Relaxed structures from a DFT study of Ru on Rh's site at the 1/2⟨110⟩ edge dislocation in Rh (Fm-3m)

They can include metastable forms and reference structures, such as a clean host or a free molecule. Learned potentials proposed many of the starting structures, and made any amorphous part.

The defect in the dipole's cell (Rh743Ru), relaxed in PBEsol with the first 506 atoms held:
744
Lattice="41.6992 0 0 0.0692 26.1953 2.3156 0 0 9.2623" pbc="T T T"
Rh 36.153 1.019 0.745
Rh 38.925 1.153 0.724
Rh 0.006 1.285 0.7
Rh 11.214 1.309 0.691
Rh 2.791 1.379 0.671
Rh 5.601 1.407 0.656
Rh 8.422 1.389 0.664
Rh 22.491 7.32 0.716
Rh 25.157 7.276 0.715
Rh 27.825 7.275 0.715
Rh 30.493 7.317 0.715
Rh 19.832 7.403 0.717
Rh 33.156 7.396 0.716
Rh 17.188 7.516 0.725
Rh 35.806 7.503 0.72
Rh 38.43 7.634 0.739
Rh 33.389 0.894 0.767
Rh 14.578 7.658 0.751
Rh 12.017 7.824 0.811
Rh 41.007 7.792 0.788
Rh 1.848 7.905 0.868
Rh 4.384 7.889 0.949
Rh 9.481 7.899 0.9
Rh 6.939 7.875 0.963
Rh 7.033 3.547 1.344
Rh 12.718 3.399 1.441
Rh 1.308 3.503 1.411
Rh 9.903 3.521 1.391
Rh 4.162 3.551 1.354
Rh 29.216 2.93 1.529
Rh 31.953 3.004 1.519
Rh 34.696 3.109 1.502
Rh 37.447 3.234 1.481
Rh 15.493 3.253 1.474
Rh 40.213 3.371 1.452
Rh 21.224 9.548 1.485
Rh 23.859 9.484 1.477
Rh 26.498 9.463 1.474
Rh 29.138 9.481 1.477
Rh 31.776 9.541 1.483
Rh 18.597 9.649 1.496
Rh 34.407 9.638 1.492
Rh 15.987 9.783 1.515
Rh 37.022 9.764 1.509
Rh 13.395 9.936 1.548
Rh 39.62 9.91 1.537
Rh 34.248 16.243 1.51
Rh 36.844 16.389 1.54
Rh 0.509 10.043 1.577
Rh 3.093 10.103 1.615
Rh 5.663 10.103 1.632
Rh 8.229 10.099 1.623
Rh 10.809 10.058 1.59
Rh 39.457 16.518 1.558
Rh 0.388 16.619 1.567
Rh 10.941 16.633 1.568
Rh 3.026 16.684 1.574
Rh 5.665 16.708 1.577
Rh 8.304 16.691 1.575
Rh 5.607 5.671 1.94
Rh 2.731 5.662 2.002
Rh 8.459 5.662 1.965
Rh 11.401 5.601 2.108
Rh 16.992 5.339 2.244
Rh 35.967 5.327 2.25
Rh 14.24 5.472 2.208
Rh 38.702 5.452 2.223
Rh 41.498 5.583 2.156
Rh 30.432 11.698 2.241
Rh 7.062 25.436 2.25
Rh 22.426 5.138 2.272
Rh 25.132 5.09 2.277
Rh 27.836 5.09 2.277
Rh 30.541 5.136 2.273
Rh 19.714 5.225 2.262
Rh 33.25 5.219 2.264
Rh 33.052 11.78 2.257
Rh 35.662 11.901 2.276
Rh 38.263 12.043 2.299
Rh 14.754 12.065 2.305
Rh 12.157 12.201 2.336
Rh 40.862 12.181 2.328
Rh 32.866 18.359 2.256
Rh 35.438 18.519 2.309
Rh 38.056 18.652 2.33
Rh 1.667 18.846 2.336
Rh 40.704 18.763 2.335
Rh 4.334 18.893 2.336
Rh 7.002 18.897 2.336
Rh 9.669 18.858 2.336
Rh 34.92 25 2.33
Rh 37.693 25.135 2.309
Rh 12.598 25.284 2.283
Rh 40.458 25.262 2.287
Rh 1.52 25.368 2.266
Rh 4.286 25.429 2.251
Rh 9.834 25.385 2.261
Rh 1.765 12.274 2.36
Rh 4.365 12.309 2.383
Rh 6.959 12.308 2.386
Rh 9.555 12.281 2.368
Rh 32.139 24.871 2.355
Rh 37.538 1.086 3.05
Rh 12.607 1.247 3.021
Rh 40.314 1.221 3.028
Rh 1.398 1.339 3
Rh 4.191 1.401 2.976
Rh 7.014 1.404 2.972
Rh 9.82 1.358 2.991
Rh 23.824 7.293 3.031
Rh 26.491 7.27 3.03
Rh 29.16 7.291 3.031
Rh 21.16 7.357 3.032
Rh 31.826 7.352 3.031
Rh 34.484 7.447 3.033
Rh 18.507 7.456 3.035
Rh 15.878 7.583 3.05
Rh 37.122 7.566 3.042
Rh 31.704 13.924 3.019
Rh 34.305 14.039 3.05
Rh 32.009 0.839 3.093
Rh 34.77 0.955 3.071
Rh 13.291 7.742 3.093
Rh 39.725 7.71 3.074
Rh 0.58 7.864 3.14
Rh 36.904 14.182 3.078
Rh 13.514 14.338 3.102
Rh 39.507 14.319 3.099
Rh 0.423 14.427 3.116
Rh 10.9 14.44 3.12
Rh 3.044 14.491 3.131
Rh 5.663 14.512 3.139
Rh 8.281 14.496 3.134
Rh 36.52 20.767 3.131
Rh 39.245 20.887 3.111
Rh 0.26 20.987 3.099
Rh 11.084 21.003 3.098
Rh 2.967 21.057 3.092
Rh 5.671 21.086 3.089
Rh 8.376 21.067 3.091
Rh 3.115 7.908 3.229
Rh 10.748 7.88 3.169
Rh 33.753 20.635 3.176
Rh 5.66 7.875 3.282
Rh 8.213 7.888 3.255
Rh 2.727 3.541 3.696
Rh 5.598 3.55 3.658
Rh 8.47 3.543 3.677
Rh 11.318 3.47 3.736
Rh 30.584 2.962 3.841
Rh 33.324 3.054 3.827
Rh 36.07 3.17 3.808
Rh 14.108 3.325 3.774
Rh 38.828 3.302 3.783
Rh 41.604 3.441 3.75
Rh 22.541 9.511 3.796
Rh 25.179 9.468 3.791
Rh 27.818 9.467 3.79
Rh 30.457 9.506 3.795
Rh 19.909 9.594 3.805
Rh 33.093 9.586 3.803
Rh 17.29 9.713 3.82
Rh 35.717 9.698 3.815
Rh 38.323 9.835 3.837
Rh 14.689 9.859 3.846
Rh 32.954 16.171 3.806
Rh 35.545 16.317 3.842
Rh 1.567 23.199 3.843
Rh 9.782 23.215 3.841
Rh 4.304 23.256 3.836
Rh 7.043 23.263 3.835
Rh 12.102 10.006 3.884
Rh 40.914 9.983 3.872
Rh 1.802 10.084 3.913
Rh 4.38 10.106 3.942
Rh 6.945 10.101 3.946
Rh 9.517 10.087 3.924
Rh 38.149 16.457 3.866
Rh 12.256 16.589 3.879
Rh 40.77 16.573 3.879
Rh 1.706 16.656 3.886
Rh 4.346 16.701 3.892
Rh 6.985 16.704 3.892
Rh 9.623 16.667 3.887
Rh 35.018 22.852 3.903
Rh 37.778 22.985 3.877
Rh 40.526 23.104 3.858
Rh 9.921 5.642 4.338
Rh 4.181 5.672 4.271
Rh 7.027 5.668 4.258
Rh 1.252 5.631 4.398
Rh 15.623 5.404 4.545
Rh 12.839 5.542 4.488
Rh 40.089 5.519 4.515
Rh 23.779 5.109 4.591
Rh 26.484 5.084 4.593
Rh 29.188 5.107 4.591
Rh 21.071 5.178 4.583
Rh 31.895 5.173 4.585
Rh 18.355 5.279 4.57
Rh 34.607 5.27 4.573
Rh 37.33 5.388 4.554
Rh 29.122 11.675 4.55
Rh 31.743 11.733 4.564
Rh 34.359 11.836 4.581
Rh 36.964 11.971 4.602
Rh 13.456 12.138 4.636
Rh 39.562 12.115 4.629
Rh 34.145 18.441 4.602
Rh 36.742 18.589 4.638
Rh 39.378 18.711 4.65
Rh 36.308 25.068 4.635
Rh 39.076 25.2 4.614
Rh 0.14 25.319 4.592
Rh 11.216 25.34 4.587
Rh 2.901 25.405 4.573
Rh 5.673 25.44 4.565
Rh 8.449 25.417 4.569
Rh 0.464 12.235 4.659
Rh 10.856 12.248 4.668
Rh 3.066 12.298 4.689
Rh 5.662 12.311 4.703
Rh 8.256 12.3 4.695
Rh 0.334 18.808 4.651
Rh 11.001 18.823 4.651
Rh 3 18.874 4.652
Rh 5.669 18.9 4.652
Rh 8.336 18.883 4.652
Rh 33.53 24.933 4.658
Rh 0.006 1.285 5.331
Rh 11.214 1.309 5.322
Rh 2.791 1.379 5.302
Rh 5.601 1.407 5.287
Rh 8.422 1.389 5.295
Rh 22.491 7.32 5.347
Rh 25.157 7.276 5.346
Rh 27.825 7.275 5.346
Rh 30.493 7.317 5.347
Rh 19.832 7.403 5.348
Rh 33.156 7.396 5.347
Rh 33.389 0.894 5.398
Rh 36.153 1.019 5.376
Rh 38.925 1.153 5.355
Rh 17.188 7.516 5.356
Rh 35.806 7.503 5.351
Rh 38.43 7.634 5.37
Rh 14.578 7.658 5.382
Rh 12.017 7.824 5.443
Rh 41.007 7.792 5.419
Rh 33.005 13.975 5.351
Rh 35.604 14.11 5.38
Rh 38.204 14.253 5.405
Rh 12.208 14.394 5.427
Rh 40.813 14.378 5.423
Rh 1.733 14.465 5.44
Rh 9.59 14.474 5.443
Rh 37.885 20.829 5.435
Rh 40.603 20.94 5.42
Rh 1.614 21.026 5.41
Rh 9.729 21.04 5.409
Rh 4.32 21.077 5.406
Rh 7.023 21.083 5.405
Rh 1.848 7.905 5.5
Rh 9.481 7.899 5.531
Rh 4.354 14.506 5.452
Rh 6.972 14.509 5.454
Rh 35.145 20.702 5.464
Rh 4.384 7.889 5.58
Rh 6.939 7.875 5.594
Rh 1.308 3.503 6.042
Rh 7.033 3.547 5.975
Rh 9.903 3.521 6.022
Rh 4.162 3.551 5.985
Rh 34.696 3.109 6.133
Rh 37.447 3.234 6.112
Rh 15.493 3.252 6.105
Rh 12.718 3.399 6.072
Rh 40.213 3.371 6.083
Rh 21.224 9.548 6.116
Rh 23.859 9.484 6.108
Rh 26.498 9.463 6.105
Rh 29.138 9.481 6.108
Rh 31.776 9.541 6.114
Rh 18.597 9.649 6.127
Rh 34.407 9.638 6.123
Rh 15.987 9.783 6.147
Rh 37.022 9.764 6.14
Rh 34.248 16.243 6.141
Rh 5.673 23.266 6.15
Rh 29.216 2.93 6.161
Rh 31.953 3.004 6.15
Rh 13.395 9.936 6.179
Rh 39.62 9.91 6.169
Rh 0.509 10.043 6.208
Rh 3.093 10.103 6.246
Rh 10.809 10.058 6.221
Rh 36.844 16.389 6.171
Rh 39.457 16.518 6.189
Rh 0.388 16.619 6.198
Rh 10.941 16.633 6.199
Rh 3.026 16.684 6.205
Rh 5.665 16.708 6.208
Rh 8.304 16.691 6.206
Rh 33.633 22.782 6.235
Rh 36.4 22.92 6.205
Rh 39.153 23.047 6.183
Rh 0.198 23.155 6.166
Rh 2.935 23.233 6.154
Rh 8.413 23.245 6.153
Rh 11.152 23.174 6.163
Rh 5.663 10.103 6.263
Rh 8.229 10.099 6.254
Rh 2.731 5.662 6.633
Rh 5.607 5.671 6.571
Rh 8.459 5.662 6.597
Rh 11.401 5.601 6.739
Rh 14.24 5.472 6.839
Rh 41.498 5.583 6.787
Rh 22.426 5.138 6.903
Rh 25.132 5.09 6.908
Rh 27.836 5.09 6.908
Rh 30.541 5.136 6.904
Rh 19.714 5.225 6.893
Rh 33.25 5.219 6.895
Rh 16.992 5.339 6.875
Rh 35.967 5.327 6.881
Rh 38.702 5.452 6.854
Rh 30.432 11.698 6.872
Rh 33.052 11.78 6.888
Rh 35.662 11.901 6.907
Rh 38.263 12.043 6.93
Rh 14.754 12.065 6.936
Rh 32.866 18.359 6.887
Rh 35.438 18.519 6.94
Rh 37.693 25.135 6.94
Rh 12.598 25.284 6.914
Rh 40.458 25.262 6.919
Rh 1.52 25.368 6.897
Rh 4.286 25.429 6.883
Rh 7.062 25.436 6.881
Rh 9.834 25.385 6.892
Rh 12.157 12.201 6.967
Rh 40.862 12.181 6.959
Rh 1.765 12.274 6.991
Rh 4.365 12.309 7.014
Rh 6.959 12.308 7.017
Rh 9.555 12.281 6.999
Rh 38.056 18.652 6.961
Rh 1.667 18.846 6.967
Rh 40.704 18.763 6.967
Rh 4.334 18.893 6.967
Rh 7.002 18.897 6.967
Rh 9.669 18.858 6.967
Rh 32.139 24.871 6.986
Rh 34.92 25 6.961
Rh 1.398 1.339 7.631
Rh 4.191 1.401 7.607
Rh 7.014 1.404 7.603
Rh 9.82 1.358 7.622
Rh 31.704 13.924 7.65
Rh 32.009 0.839 7.724
Rh 34.77 0.955 7.702
Rh 37.538 1.086 7.681
Rh 12.607 1.247 7.652
Rh 40.314 1.221 7.659
Rh 23.824 7.293 7.662
Rh 26.491 7.27 7.661
Rh 29.16 7.291 7.662
Rh 21.16 7.357 7.663
Rh 31.826 7.352 7.662
Rh 34.484 7.447 7.663
Rh 18.507 7.456 7.666
Rh 15.878 7.583 7.681
Rh 37.122 7.566 7.673
Rh 13.291 7.742 7.723
Rh 39.725 7.71 7.705
Rh 34.305 14.039 7.682
Rh 36.904 14.182 7.709
Rh 13.514 14.338 7.733
Rh 39.507 14.319 7.73
Rh 0.423 14.427 7.747
Rh 39.245 20.887 7.742
Rh 0.26 20.987 7.73
Rh 11.084 21.003 7.729
Rh 2.967 21.057 7.723
Rh 5.671 21.086 7.721
Rh 8.376 21.067 7.722
Rh 0.58 7.864 7.771
Rh 10.748 7.88 7.8
Rh 10.9 14.44 7.751
Rh 3.044 14.491 7.762
Rh 5.663 14.512 7.77
Rh 8.281 14.496 7.765
Rh 33.753 20.635 7.808
Rh 36.52 20.767 7.763
Rh 3.115 7.909 7.86
Rh 5.66 7.875 7.913
Rh 8.213 7.888 7.885
Rh 2.727 3.541 8.327
Rh 5.598 3.55 8.288
Rh 8.47 3.543 8.308
Rh 36.07 3.17 8.439
Rh 14.108 3.325 8.405
Rh 38.828 3.302 8.414
Rh 41.604 3.441 8.381
Rh 11.318 3.469 8.366
Rh 22.541 9.511 8.427
Rh 25.179 9.468 8.421
Rh 27.818 9.467 8.421
Rh 30.457 9.506 8.426
Rh 19.909 9.594 8.436
Rh 33.093 9.586 8.434
Rh 35.717 9.698 8.446
Rh 32.954 16.171 8.437
Rh 30.584 2.962 8.472
Rh 33.324 3.054 8.457
Rh 17.29 9.713 8.451
Rh 38.323 9.835 8.468
Rh 14.689 9.859 8.477
Rh 12.102 10.006 8.515
Rh 40.914 9.983 8.503
Rh 1.802 10.084 8.544
Rh 35.545 16.317 8.473
Rh 38.149 16.457 8.497
Rh 12.256 16.589 8.51
Rh 40.77 16.573 8.51
Rh 1.706 16.656 8.517
Rh 4.346 16.701 8.523
Rh 6.985 16.704 8.523
Rh 9.623 16.667 8.518
Rh 35.018 22.852 8.534
Rh 37.778 22.985 8.508
Rh 40.526 23.104 8.489
Rh 1.567 23.199 8.474
Rh 9.782 23.215 8.472
Rh 4.304 23.256 8.467
Rh 7.043 23.263 8.466
Rh 4.38 10.106 8.573
Rh 6.945 10.101 8.577
Rh 9.517 10.087 8.555
Rh 4.181 5.672 8.902
Rh 7.027 5.668 8.889
Rh 1.251 5.631 9.029
Rh 9.921 5.642 8.969
Rh 12.839 5.542 9.119
Rh 40.089 5.519 9.145
Rh 23.779 5.109 9.221
Rh 26.484 5.084 9.224
Rh 29.188 5.107 9.222
Rh 21.071 5.178 9.214
Rh 31.895 5.173 9.216
Rh 18.355 5.279 9.201
Rh 34.607 5.27 9.204
Rh 15.623 5.404 9.176
Rh 37.33 5.388 9.185
Rh 29.122 11.675 9.181
Rh 31.743 11.733 9.195
Rh 34.359 11.836 9.212
Rh 36.964 11.971 9.233
Rh 34.145 18.441 9.233
Rh 39.076 25.2 9.245
Rh 0.14 25.319 9.223
Rh 11.216 25.34 9.218
Rh 2.901 25.405 9.204
Rh 5.673 25.44 9.196
Rh 8.449 25.417 9.2
Rh 13.456 12.138 9.266
Rh 39.562 12.115 9.259
Rh 0.464 12.235 9.29
Rh 10.856 12.248 9.299
Rh 3.066 12.298 9.32
Rh 5.662 12.311 9.334
Rh 8.256 12.3 9.326
Rh 36.742 18.589 9.269
Rh 39.378 18.711 9.28
Rh 0.334 18.808 9.282
Rh 11.001 18.823 9.282
Rh 3 18.874 9.282
Rh 5.669 18.9 9.283
Rh 8.336 18.883 9.282
Rh 33.53 24.933 9.288
Rh 36.308 25.068 9.266
Rh 33.005 13.975 9.982
Rh 35.604 14.11 10.011
Rh 38.204 14.253 10.035
Rh 1.614 21.026 10.041
Rh 9.729 21.04 10.04
Rh 4.32 21.078 10.036
Rh 7.023 21.083 10.036
Rh 12.208 14.394 10.057
Rh 40.813 14.378 10.054
Rh 1.733 14.465 10.071
Rh 4.354 14.506 10.083
Rh 6.972 14.509 10.085
Rh 9.59 14.474 10.074
Rh 35.145 20.702 10.095
Rh 37.885 20.829 10.066
Rh 40.603 20.94 10.051
Rh 36.4 22.92 10.836
Rh 39.153 23.047 10.813
Rh 0.198 23.155 10.796
Rh 2.935 23.233 10.785
Rh 8.413 23.245 10.784
Rh 11.152 23.174 10.794
Rh 5.673 23.266 10.781
Rh 33.633 22.782 10.866
Rh 16.782 1.032 0.744
Rh 14.002 1.175 0.719
Rh 25.088 0.74 0.804
Rh 27.864 0.738 0.803
Rh 22.317 0.796 0.791
Rh 30.63 0.793 0.789
Rh 19.553 0.899 0.768
Rh 23.938 16.076 1.426
Rh 29.077 16.067 1.431
Rh 23.739 2.932 1.53
Rh 26.479 2.905 1.533
Rh 20.999 3.008 1.519
Rh 18.253 3.118 1.5
Rh 21.36 16.125 1.462
Rh 31.66 16.116 1.469
Rh 18.772 16.247 1.502
Rh 16.178 16.403 1.536
Rh 13.568 16.535 1.556
Rh 22.68 18.301 2.149
Rh 25.229 18.294 2.086
Rh 27.787 18.285 2.094
Rh 22.576 11.705 2.239
Rh 25.194 11.665 2.228
Rh 27.812 11.663 2.229
Rh 30.327 18.262 2.171
Rh 20.144 18.353 2.238
Rh 19.958 11.788 2.256
Rh 17.351 11.915 2.277
Rh 17.586 18.528 2.301
Rh 14.974 18.669 2.326
Rh 12.329 18.78 2.334
Rh 18.153 25.007 2.333
Rh 15.371 25.151 2.308
Rh 23.728 24.791 2.39
Rh 26.544 24.767 2.399
Rh 29.356 24.785 2.385
Rh 20.938 24.872 2.362
Rh 15.393 1.103 3.047
Rh 21.311 13.934 3.014
Rh 23.911 13.878 2.986
Rh 26.505 13.862 2.977
Rh 29.101 13.87 2.989
Rh 18.712 14.047 3.047
Rh 26.479 0.735 3.122
Rh 20.934 0.843 3.096
Rh 23.702 0.762 3.114
Rh 29.249 0.758 3.113
Rh 18.167 0.964 3.072
Rh 16.116 14.199 3.078
Rh 16.532 20.781 3.135
Rh 13.8 20.906 3.111
Rh 19.344 20.641 3.197
Ru 22.256 20.542 3.348
Rh 30.879 20.53 3.303
Rh 25.091 20.506 3.421
Rh 27.963 20.498 3.415
Rh 25.223 16.075 3.733
Rh 27.79 16.066 3.736
Rh 25.109 2.913 3.848
Rh 27.847 2.91 3.848
Rh 22.37 2.964 3.842
Rh 19.627 3.06 3.826
Rh 16.876 3.181 3.803
Rh 22.65 16.093 3.757
Rh 30.367 16.08 3.764
Rh 20.067 16.177 3.798
Rh 17.478 16.327 3.837
Rh 14.876 16.473 3.863
Rh 20.853 22.7 3.944
Rh 32.24 22.714 3.938
Rh 18.049 22.856 3.906
Rh 15.279 23.001 3.878
Rh 12.526 23.124 3.856
Rh 23.652 22.626 4
Rh 26.536 22.62 4.027
Rh 29.413 22.624 3.993
Rh 23.955 18.286 4.426
Rh 26.509 18.301 4.392
Rh 29.059 18.265 4.442
Rh 23.885 11.68 4.548
Rh 26.503 11.66 4.542
Rh 21.418 18.315 4.505
Rh 31.595 18.293 4.532
Rh 21.267 11.741 4.563
Rh 18.653 11.847 4.582
Rh 16.051 11.988 4.606
Rh 18.874 18.441 4.59
Rh 16.286 18.603 4.632
Rh 13.655 18.728 4.647
Rh 16.762 25.079 4.635
Rh 13.984 25.22 4.61
Rh 22.331 24.828 4.695
Rh 25.14 24.778 4.714
Rh 27.952 24.766 4.709
Rh 30.749 24.82 4.686
Rh 19.541 24.94 4.662
Rh 22.612 13.898 5.313
Rh 25.209 13.867 5.294
Rh 27.802 13.862 5.296
Rh 30.402 13.89 5.318
Rh 20.011 13.982 5.346
Rh 25.088 0.741 5.435
Rh 27.865 0.739 5.435
Rh 22.317 0.797 5.421
Rh 30.63 0.793 5.42
Rh 19.552 0.9 5.4
Rh 16.781 1.032 5.376
Rh 14.001 1.175 5.35
Rh 17.414 14.122 5.379
Rh 14.816 14.271 5.406
Rh 15.165 20.846 5.437
Rh 12.442 20.959 5.419
Rh 32.338 20.574 5.541
Rh 17.919 20.711 5.469
Rh 20.771 20.586 5.563
Rh 23.666 20.519 5.699
Rh 26.533 20.503 5.737
Rh 29.399 20.505 5.694
Rh 26.506 16.072 6.047
Rh 18.253 3.118 6.132
Rh 21.359 16.121 6.093
Rh 23.938 16.079 6.057
Rh 29.076 16.067 6.062
Rh 31.66 16.115 6.1
Rh 18.773 16.249 6.134
Rh 23.74 2.933 6.162
Rh 26.479 2.905 6.165
Rh 20.999 3.008 6.15
Rh 16.179 16.404 6.167
Rh 13.568 16.535 6.188
Rh 19.439 22.784 6.239
Rh 16.663 22.932 6.207
Rh 13.901 23.066 6.182
Rh 25.106 22.626 6.338
Rh 27.974 22.62 6.333
Rh 22.247 22.671 6.304
Rh 30.834 22.655 6.279
Rh 25.229 18.302 6.714
Rh 27.787 18.288 6.724
Rh 22.687 18.275 6.782
Rh 30.327 18.262 6.802
Rh 22.576 11.705 6.87
Rh 25.194 11.665 6.859
Rh 27.812 11.663 6.86
Rh 19.958 11.788 6.887
Rh 17.351 11.914 6.908
Rh 20.151 18.364 6.868
Rh 17.588 18.528 6.931
Rh 15.371 25.151 6.938
Rh 14.975 18.67 6.958
Rh 12.33 18.78 6.965
Rh 23.73 24.792 7.02
Rh 26.543 24.766 7.029
Rh 29.354 24.784 7.015
Rh 20.934 24.875 6.993
Rh 18.152 25.008 6.964
Rh 21.311 13.931 7.646
Rh 23.911 13.877 7.617
Rh 26.505 13.862 7.607
Rh 29.101 13.87 7.621
Rh 20.934 0.842 7.728
Rh 23.701 0.762 7.746
Rh 29.248 0.759 7.744
Rh 18.169 0.963 7.703
Rh 15.393 1.103 7.678
Rh 18.712 14.047 7.678
Rh 16.116 14.198 7.709
Rh 13.801 20.906 7.742
Rh 26.476 0.733 7.751
Rh 19.311 20.64 7.822
Rh 16.535 20.781 7.767
Rh 30.874 20.53 7.936
Rh 22.231 20.537 7.967
Rh 27.954 20.499 8.047
Rh 25.125 20.505 8.055
Rh 16.875 3.182 8.435
Rh 22.651 16.09 8.389
Rh 25.224 16.075 8.364
Rh 27.79 16.067 8.366
Rh 30.367 16.08 8.395
Rh 20.066 16.177 8.429
Rh 25.109 2.912 8.479
Rh 27.848 2.911 8.479
Rh 22.369 2.965 8.473
Rh 19.627 3.059 8.457
Rh 17.477 16.327 8.468
Rh 14.876 16.474 8.494
Rh 18.048 22.859 8.539
Rh 15.279 23.001 8.509
Rh 12.526 23.124 8.487
Rh 23.676 22.636 8.638
Rh 29.41 22.625 8.625
Rh 20.835 22.711 8.582
Rh 32.24 22.714 8.569
Rh 26.541 22.624 8.66
Rh 26.509 18.3 9.026
Rh 21.419 18.299 9.141
Rh 23.955 18.286 9.058
Rh 29.059 18.266 9.073
Rh 21.267 11.741 9.194
Rh 23.885 11.679 9.179
Rh 26.502 11.661 9.173
Rh 18.653 11.847 9.213
Rh 16.051 11.988 9.237
Rh 31.595 18.294 9.163
Rh 18.875 18.443 9.221
Rh 13.984 25.22 9.241
Rh 16.287 18.603 9.264
Rh 13.655 18.729 9.278
Rh 22.33 24.828 9.321
Rh 25.132 24.773 9.344
Rh 27.955 24.769 9.341
Rh 30.749 24.82 9.317
Rh 19.545 24.936 9.294
Rh 16.76 25.08 9.267
Rh 22.612 13.898 9.945
Rh 25.209 13.866 9.925
Rh 27.802 13.862 9.927
Rh 30.402 13.89 9.949
Rh 20.01 13.982 9.978
Rh 17.413 14.121 10.01
Rh 14.816 14.271 10.037
Rh 17.921 20.711 10.108
Rh 15.165 20.846 10.068
Rh 12.442 20.959 10.05
Rh 20.774 20.578 10.214
Rh 32.338 20.574 10.171
Rh 23.675 20.516 10.345
Rh 29.399 20.505 10.326
Rh 26.537 20.501 10.38
Rh 26.506 16.071 10.678
Rh 16.662 22.931 10.839
Rh 13.901 23.066 10.813
Rh 22.247 22.651 10.935
Rh 30.834 22.655 10.909
Rh 19.436 22.783 10.872
Rh 25.112 22.629 10.969
Rh 27.975 22.621 10.966
